Relaxed crystal structures

CdTiO3 (P-31c), relaxed in r2SCAN:
{"group": "P-31c", "cell": {"a": 5.232, "c": 10.032}, "sites": [["Cd", "4f", "1/3", "2/3", 0.9495], ["Ti", "2a", 0, 0, 0.25], ["Ti", "2c", "1/3", "2/3", 0.25], ["O", "12i", 0.0533, 0.3368, 0.1399]]}

CdTiO3 (P21/c), relaxed in r2SCAN:
{"group": "P2_1/n", "cell": {"a": 5.211, "b": 5.437, "c": 8.124, "beta": 89.74}, "sites": [["Cd", "4e", 0.7579, 0.4747, 0.8647], ["Ti", "4e", 0.7559, 0.013, 0.1087], ["O", "4e", 0.5816, 0.1128, 0.8791], ["O", "4e", 0.6403, 0.3556, 0.1979], ["O", "4e", 0.0518, 0.2176, 0.022]]}

CdTiO3 (P21/c), relaxed in r2SCAN:
{"group": "P2_1/c", "cell": {"a": 6.124, "b": 5.204, "c": 7.486, "beta": 91.72}, "sites": [["Cd", "4e", 0.537, 0.7538, 0.8813], ["Ti", "4e", 0.0679, 0.7729, 0.1143], ["O", "4e", 0.1917, 0.0636, 0.9784], ["O", "4e", 0.0613, 0.5642, 0.8362], ["O", "4e", 0.3688, 0.6578, 0.1335]]}

CaTiO3 (P21/c), relaxed in r2SCAN:
{"group": "P2_1/c", "cell": {"a": 5.514, "b": 5.32, "c": 8.746, "beta": 88.51}, "sites": [["Ca", "4e", 0.5002, 0.7466, 0.8766], ["Ti", "4e", 0.0655, 0.8397, 0.1341], ["O", "4e", 0.2186, 0.0384, 0.9703], ["O", "4e", 0.1475, 0.4448, 0.7844], ["O", "4e", 0.3323, 0.6384, 0.129]]}

CdTiO3 (Pmc21), relaxed in r2SCAN:
{"group": "Pmc2_1", "cell": {"a": 7.612, "b": 5.32, "c": 5.442}, "sites": [["Cd", "2a", 0, 0.7372, 0.054], ["Cd", "2b", 0.5, 0.7537, 0.9724], ["Ti", "4c", 0.7507, 0.7549, 0.5225], ["O", "2a", 0, 0.8424, 0.4744], ["O", "2b", 0.5, 0.6605, 0.5332], ["O", "4c", 0.7986, 0.4484, 0.2999], ["O", "4c", 0.7029, 0.0495, 0.7053]]}
